Relaxed structures: P63/mmc MoSe2(0001) on Pbcn CaB2O4(001)

11 cells of MoSe2(0001) on 2 of CaB2O4(001), with [5-4-10] along [010]; the film is strained by +0.2% and −4.9% in the plane and +1.5% along its normal. The learned potential PET-MAD placed the film on the substrate, for up to three pairs of terminations. DFT then relaxed up to 6 Å on each side of the interface, with the rest of the substrate held and the rest of the film rigid, and the same atoms of each slab alone.

The interface (48 B, 24 Ca, 44 Mo, 96 O and 88 Se atoms), relaxed in r2SCAN+rVV10:
300
Lattice="8.5528 0 0 0 11.6217 0 0 0 56" pbc="T T F"
O 1.143 0.951 6.531
O 5.42 0.951 6.531
B 1.548 2.208 6.504
B 5.825 2.208 6.504
O 2.939 2.421 6.531
O 7.215 2.421 6.531
O 0.8 3.383 6.532
O 5.076 3.383 6.532
B 3.686 3.597 6.503
B 7.962 3.597 6.503
O 3.28 4.854 6.524
O 7.556 4.854 6.524
Ca 3.379 0.091 7.27
Ca 7.655 0.091 7.27
Ca 1.238 5.715 7.267
Ca 5.515 5.715 7.267
O 0.584 8.207 7.463
O 4.861 8.207 7.463
O 2.722 9.221 7.467
O 6.998 9.221 7.467
B 3.49 8.093 7.771
B 7.766 8.093 7.771
B 1.351 9.335 7.774
B 5.628 9.335 7.774
O 3.035 6.958 8.269
O 7.312 6.958 8.269
O 0.894 10.467 8.275
O 5.17 10.467 8.275
O 3.296 1.006 9.342
O 7.572 1.006 9.342
O 1.158 4.804 9.341
O 5.434 4.804 9.341
B 2.864 2.239 9.563
B 7.141 2.239 9.563
B 0.726 3.57 9.562
B 5.003 3.57 9.562
O 1.483 2.417 9.704
O 5.76 2.417 9.704
O 3.622 3.392 9.704
O 7.898 3.392 9.704
Ca 3.125 5.844 10.293
Ca 7.401 5.844 10.293
Ca 0.986 11.585 10.295
Ca 5.262 11.585 10.295
O 3.606 8.224 10.99
O 7.882 8.224 10.99
O 1.468 9.208 10.995
O 5.744 9.208 10.995
B 0.714 8.051 11.094
B 4.99 8.051 11.094
B 2.852 9.381 11.095
B 7.128 9.381 11.095
O 1.151 6.813 11.254
O 5.427 6.813 11.254
O 3.289 10.62 11.254
O 7.565 10.62 11.254
O 0.988 1.002 12.393
O 5.264 1.002 12.393
O 3.126 4.809 12.393
O 7.402 4.809 12.393
B 1.423 2.235 12.594
B 5.699 2.235 12.594
B 3.561 3.575 12.594
B 7.838 3.575 12.594
O 2.809 2.413 12.725
O 7.086 2.413 12.725
O 0.671 3.398 12.725
O 4.948 3.398 12.725
Ca 3.301 0 13.349
Ca 7.577 0 13.349
Ca 1.163 5.811 13.349
Ca 5.439 5.811 13.349
O 0.671 8.224 13.973
O 4.948 8.224 13.973
O 2.809 9.209 13.973
O 7.086 9.209 13.973
B 3.561 8.046 14.104
B 7.838 8.046 14.104
B 1.423 9.386 14.104
B 5.699 9.386 14.104
O 3.126 6.813 14.306
O 7.402 6.813 14.306
O 0.988 10.62 14.306
O 5.264 10.62 14.306
O 3.289 1.002 15.445
O 7.565 1.002 15.445
O 1.151 4.809 15.445
O 5.427 4.809 15.445
B 2.853 2.235 15.646
B 7.13 2.235 15.646
B 0.715 3.575 15.646
B 4.992 3.575 15.646
O 1.467 2.413 15.777
O 5.743 2.413 15.777
O 3.605 3.398 15.777
O 7.882 3.398 15.777
Ca 0.975 0 16.401
Ca 5.252 0 16.401
Ca 3.114 5.811 16.401
Ca 7.39 5.811 16.401
O 3.605 8.224 17.025
O 7.882 8.224 17.025
O 1.467 9.209 17.025
O 5.743 9.209 17.025
B 0.715 8.046 17.156
B 4.992 8.046 17.156
B 2.853 9.386 17.156
B 7.13 9.386 17.156
O 1.151 6.813 17.358
O 5.427 6.813 17.358
O 3.289 10.62 17.358
O 7.565 10.62 17.358
O 0.984 0.993 18.5
O 5.263 0.995 18.495
O 3.124 4.818 18.499
O 7.399 4.815 18.496
B 1.42 2.237 18.638
B 5.696 2.238 18.642
B 3.558 3.574 18.637
B 7.834 3.573 18.643
O 2.806 2.412 18.721
O 7.082 2.413 18.741
O 0.667 3.397 18.736
O 4.944 3.398 18.735
Ca 3.283 0.044 19.445
Ca 7.554 0.043 19.444
Ca 1.142 5.769 19.446
Ca 5.418 5.767 19.444
O 0.628 8.229 20.036
O 4.902 8.232 20.028
O 2.764 9.207 20.03
O 7.043 9.201 20.029
B 7.799 8.045 20.175
B 3.521 8.052 20.175
B 1.382 9.386 20.178
B 5.662 9.385 20.171
O 3.094 6.818 20.411
O 7.372 6.809 20.399
O 0.951 10.618 20.415
O 5.24 10.622 20.398
O 3.418 1.21 21.451
O 7.648 1.179 21.484
O 1.261 4.624 21.471
O 5.525 4.632 21.477
B 2.944 2.303 22.017
B 7.207 2.298 22.031
B 0.802 3.513 22.016
B 5.072 3.526 22.037
O 1.57 2.388 22.339
O 7.986 3.416 22.35
O 5.842 2.408 22.374
O 3.703 3.425 22.373
Ca 3.039 5.881 22.473
Ca 7.31 5.885 22.472
Ca 0.888 11.557 22.478
Ca 5.186 11.566 22.46
O 0.99 6.771 23.149
B 0.589 8.028 23.128
B 4.871 8.031 23.141
O 3.478 8.241 23.117
O 7.753 8.24 23.051
O 1.34 9.202 23.13
O 5.617 9.207 23.086
B 2.732 9.415 23.126
B 7.008 9.414 23.128
O 3.139 10.67 23.094
O 5.278 6.776 23.165
O 7.42 10.666 23.189
Se 0.397 0.704 26.125
Se 3.502 1.762 26.118
Se 6.611 2.832 26.111
Se 1.174 3.899 26.117
Se 4.276 4.96 26.124
Se 7.387 6.02 26.131
Se 5.82 11.273 26.142
Se 1.958 7.081 26.17
Se 5.047 8.127 26.186
Se 8.168 9.175 26.177
Se 2.72 10.212 26.187
Mo 4.007 0.003 27.834
Mo 7.119 1.058 27.803
Mo 1.678 2.115 27.799
Mo 4.785 3.17 27.797
Mo 7.897 4.228 27.799
Mo 2.455 5.284 27.822
Mo 5.564 6.337 27.827
Mo 0.123 7.392 27.842
Mo 6.342 9.514 27.849
Mo 0.898 10.569 27.848
Mo 3.233 8.451 27.874
Se 0.385 0.742 29.499
Se 3.497 1.793 29.492
Se 6.608 2.837 29.479
Se 1.162 3.884 29.486
Se 4.279 4.934 29.497
Se 7.388 5.986 29.505
Se 1.942 7.042 29.533
Se 5.069 8.107 29.537
Se 8.168 9.172 29.532
Se 2.723 10.244 29.54
Se 5.837 11.305 29.513
Se 7.115 1.018 32.722
Se 1.672 2.074 32.722
Se 4.782 3.131 32.722
Se 7.892 4.187 32.722
Se 2.449 5.244 32.722
Se 5.56 6.3 32.722
Se 0.117 7.357 32.722
Se 3.227 8.413 32.722
Se 6.337 9.47 32.722
Se 0.894 10.526 32.722
Se 4.005 11.583 32.722
Mo 0.387 0.681 34.407
Mo 3.497 1.737 34.407
Mo 6.607 2.794 34.407
Mo 1.165 3.85 34.407
Mo 4.275 4.907 34.407
Mo 7.385 5.963 34.407
Mo 1.942 7.02 34.407
Mo 5.052 8.076 34.407
Mo 8.163 9.133 34.407
Mo 2.72 10.19 34.407
Mo 5.83 11.246 34.407
Se 7.116 1.019 36.091
Se 1.673 2.075 36.091
Se 4.783 3.132 36.091
Se 7.894 4.189 36.091
Se 2.451 5.245 36.091
Se 5.561 6.301 36.091
Se 0.118 7.358 36.091
Se 3.228 8.415 36.091
Se 6.338 9.471 36.091
Se 0.896 10.528 36.091
Se 4.006 11.584 36.091
Se 0.38 0.671 39.383
Se 3.49 1.727 39.383
Se 6.6 2.784 39.383
Se 1.158 3.84 39.383
Se 4.268 4.897 39.383
Se 7.378 5.953 39.383
Se 1.935 7.01 39.383
Se 5.045 8.066 39.383
Se 8.155 9.123 39.383
Se 2.713 10.18 39.383
Se 5.823 11.236 39.383
Mo 7.108 1.007 41.067
Mo 1.665 2.064 41.067
Mo 4.775 3.12 41.067
Mo 7.885 4.177 41.067
Mo 2.442 5.233 41.067
Mo 5.553 6.29 41.067
Mo 0.11 7.346 41.067
Mo 3.22 8.403 41.067
Mo 6.33 9.459 41.067
Mo 0.887 10.516 41.067
Mo 3.997 11.572 41.067
Se 0.379 0.67 42.751
Se 3.489 1.727 42.751
Se 6.599 2.784 42.751
Se 1.156 3.84 42.751
Se 4.266 4.896 42.751
Se 7.376 5.953 42.751
Se 1.934 7.01 42.751
Se 5.044 8.066 42.751
Se 8.154 9.123 42.751
Se 2.711 10.179 42.751
Se 5.822 11.236 42.751
Se 7.103 1.023 46.053
Se 1.661 2.079 46.053
Se 4.771 3.136 46.053
Se 7.881 4.192 46.053
Se 2.438 5.249 46.053
Se 5.548 6.306 46.053
Se 0.105 7.362 46.053
Se 3.216 8.419 46.053
Se 6.326 9.475 46.053
Se 0.883 10.532 46.053
Se 3.993 11.588 46.053
Mo 0.377 0.689 47.729
Mo 3.487 1.745 47.729
Mo 6.597 2.802 47.729
Mo 1.154 3.858 47.729
Mo 4.264 4.915 47.729
Mo 7.374 5.971 47.729
Mo 1.932 7.028 47.729
Mo 5.042 8.084 47.729
Mo 8.152 9.141 47.729
Mo 2.709 10.197 47.729
Mo 5.819 11.254 47.729
Se 7.103 1.027 49.411
Se 1.661 2.083 49.411
Se 4.771 3.14 49.411
Se 7.881 4.196 49.411
Se 2.438 5.253 49.411
Se 5.548 6.309 49.411
Se 0.106 7.366 49.411
Se 3.216 8.422 49.411
Se 6.326 9.479 49.411
Se 0.883 10.535 49.411
Se 3.993 11.592 49.411

The strained slab of P63/mmc MoSe2(0001) alone (44 Mo and 88 Se atoms), relaxed in r2SCAN+rVV10:
132
Lattice="8.5528 0 0 0 11.6217 0 0 0 38.4" pbc="T T F"
Se 0.391 0.725 7.528
Se 3.501 1.782 7.528
Se 6.611 2.839 7.528
Se 1.168 3.895 7.528
Se 4.278 4.951 7.528
Se 7.388 6.008 7.528
Se 1.946 7.065 7.528
Se 5.056 8.121 7.528
Se 8.166 9.178 7.528
Se 2.723 10.234 7.528
Se 5.833 11.291 7.528
Mo 4.01 0.006 9.21
Mo 7.12 1.062 9.21
Mo 1.677 2.119 9.21
Mo 4.788 3.175 9.21
Mo 7.898 4.232 9.21
Mo 2.455 5.288 9.21
Mo 5.565 6.345 9.21
Mo 0.122 7.401 9.21
Mo 3.232 8.458 9.21
Mo 6.343 9.514 9.21
Mo 0.9 10.571 9.21
Se 0.391 0.726 10.894
Se 3.501 1.782 10.894
Se 6.611 2.839 10.894
Se 1.168 3.895 10.894
Se 4.279 4.952 10.894
Se 7.389 6.008 10.894
Se 1.946 7.065 10.894
Se 5.056 8.121 10.894
Se 8.166 9.178 10.894
Se 2.724 10.234 10.894
Se 5.834 11.291 10.894
Se 4.013 0.023 14.19
Se 7.123 1.08 14.19
Se 1.68 2.136 14.19
Se 4.79 3.193 14.19
Se 7.9 4.249 14.19
Se 2.457 5.306 14.19
Se 5.568 6.362 14.19
Se 0.125 7.419 14.19
Se 3.235 8.475 14.19
Se 6.345 9.532 14.19
Se 0.902 10.588 14.19
Mo 0.395 0.743 15.875
Mo 3.505 1.799 15.875
Mo 6.615 2.856 15.875
Mo 1.173 3.912 15.875
Mo 4.283 4.969 15.875
Mo 7.393 6.025 15.875
Mo 1.95 7.082 15.875
Mo 5.06 8.138 15.875
Mo 8.171 9.195 15.875
Mo 2.728 10.251 15.875
Mo 5.838 11.308 15.875
Se 4.014 0.024 17.56
Se 7.124 1.081 17.56
Se 1.681 2.137 17.56
Se 4.791 3.194 17.56
Se 7.901 4.25 17.56
Se 2.459 5.307 17.56
Se 5.569 6.363 17.56
Se 0.126 7.42 17.56
Se 3.236 8.476 17.56
Se 6.346 9.533 17.56
Se 0.904 10.589 17.56
Se 0.388 0.733 20.851
Se 3.498 1.789 20.851
Se 6.608 2.846 20.851
Se 1.165 3.902 20.851
Se 4.276 4.959 20.851
Se 7.386 6.015 20.851
Se 1.943 7.072 20.851
Se 5.053 8.128 20.851
Se 8.163 9.185 20.851
Se 2.721 10.241 20.851
Se 5.831 11.298 20.851
Mo 4.005 0.013 22.535
Mo 7.115 1.069 22.535
Mo 1.673 2.126 22.535
Mo 4.783 3.182 22.535
Mo 7.893 4.239 22.535
Mo 2.45 5.295 22.535
Mo 5.561 6.352 22.535
Mo 0.118 7.408 22.535
Mo 3.228 8.465 22.535
Mo 6.338 9.521 22.535
Mo 0.895 10.578 22.535
Se 0.387 0.732 24.219
Se 3.497 1.789 24.219
Se 6.607 2.845 24.219
Se 1.164 3.902 24.219
Se 4.274 4.958 24.219
Se 7.384 6.015 24.219
Se 1.942 7.072 24.219
Se 5.052 8.128 24.219
Se 8.162 9.184 24.219
Se 2.719 10.241 24.219
Se 5.829 11.298 24.219
Se 4.001 0.028 27.521
Se 7.111 1.085 27.521
Se 1.668 2.141 27.521
Se 4.779 3.198 27.521
Se 7.889 4.254 27.521
Se 2.446 5.311 27.521
Se 5.556 6.367 27.521
Se 0.113 7.424 27.521
Se 3.223 8.48 27.521
Se 6.334 9.537 27.521
Se 0.891 10.594 27.521
Mo 0.385 0.751 29.197
Mo 3.495 1.807 29.197
Mo 6.605 2.864 29.197
Mo 1.162 3.92 29.197
Mo 4.272 4.977 29.197
Mo 7.382 6.033 29.197
Mo 1.94 7.09 29.197
Mo 5.05 8.146 29.197
Mo 8.16 9.203 29.197
Mo 2.717 10.259 29.197
Mo 5.827 11.316 29.197
Se 4.001 0.032 30.879
Se 7.111 1.088 30.879
Se 1.669 2.145 30.879
Se 4.779 3.202 30.879
Se 7.889 4.258 30.879
Se 2.446 5.315 30.879
Se 5.556 6.371 30.879
Se 0.114 7.428 30.879
Se 3.224 8.484 30.879
Se 6.334 9.541 30.879
Se 0.891 10.597 30.879
